Relaxed surfaces of SiSe2 (I-42d)

Miller indices refer to the conventional cell with roughly a = 19.4 Å, c = 15.8 Å. A slab's termination, or an adsorbate's site, needn't be the most stable one. Unless it was free, the lattice is the bulk crystal's, which may come from another functional.

A (110) slab (24 Se and 12 Si atoms), relaxed in r2SCAN with the first 16 atoms held:
36
Lattice="15.181 0 0 7.5905 13.791 0 0 0 25.6264" pbc="T T F"
Se 19.157 8.335 10.223
Se 20.382 12 10.33
Si 0.605 1.099 10.728
Se 2.39 2.484 11.022
Se 8.921 12.759 11.143
Se 7.41 9.485 11.373
Si 6.986 11.706 11.714
Se 13.85 1.67 11.781
Se 21.441 12.121 13.846
Si 14.576 2.085 13.912
Se 15 4.306 14.253
Se 1.331 1.032 14.483
Se 9.98 11.307 14.604
Si 8.195 12.692 14.898
Se 12.791 1.791 15.297
Se 11.567 5.456 15.403
Se 18.636 7.069 6.503
Se 3.263 2.956 7.145
Si 3.403 5.149 7.754
Se 6.333 9.169 7.791
Si 4.847 7.522 8.269
Se 15.299 1.533 8.527
Se 5.446 5.374 8.759
Si 1.769 3.055 8.887
Se 16.618 5.306 8.921
Si 5.693 9.789 9.914
Si 13.284 4.002 15.713
Se 9.028 8.485 16.705
Si 9.359 10.736 16.739
Se 13.037 8.417 16.867
Se 7.709 12.258 17.1
Si 12.438 6.269 17.357
Se 13.923 4.622 17.835
Si 10.994 8.642 17.872
Se 10.854 10.835 18.482
Se 11.045 6.722 19.123

A (101) slab (24 Se and 12 Si atoms), relaxed in r2SCAN with the first 9 atoms held:
36
Lattice="15.7419 0 0 3.66 15.3105 0 0 0 25.3464" pbc="T T F"
Se 12.88 12.745 10.63
Si 15.071 2.339 11.223
Se 16.681 12.539 11.301
Se 1.546 1.794 11.395
Se 13.637 0.773 12.045
Se 14.568 4.249 12.374
Se 4.481 13.525 12.599
Si 1.535 0.323 13.133
Se 3.685 0.326 13.91
Se 11.974 7.737 7.174
Se 7.592 10.999 7.176
Se 11.232 11.405 7.559
Se 9.697 7.967 7.713
Si 9.442 10.201 8.26
Se 14.822 10.985 8.329
Se 15.558 14.786 8.884
Se 14.577 3.031 9.104
Se 19.163 14.499 9.055
Si 12.723 10.953 9.231
Si 12.654 7.374 9.319
Si 7.078 11.65 9.307
Se 14.86 6.774 9.355
Se 7.013 13.922 9.655
Si 14.99 12.76 9.776
Se 4.949 11.118 9.935
Si 13.927 4.894 10.278
Se 11.725 5.53 10.28
Se 8.766 10.577 10.419
Si 4.921 13.367 10.367
Si 17.29 14.52 10.36
Se 12.181 9.206 10.613
Se 0.402 0.984 14.992
Si 2.571 1.172 15.717
Se 3.177 3.277 16.306
Se 2.986 0.084 17.66
Si 3.614 2.22 18.32
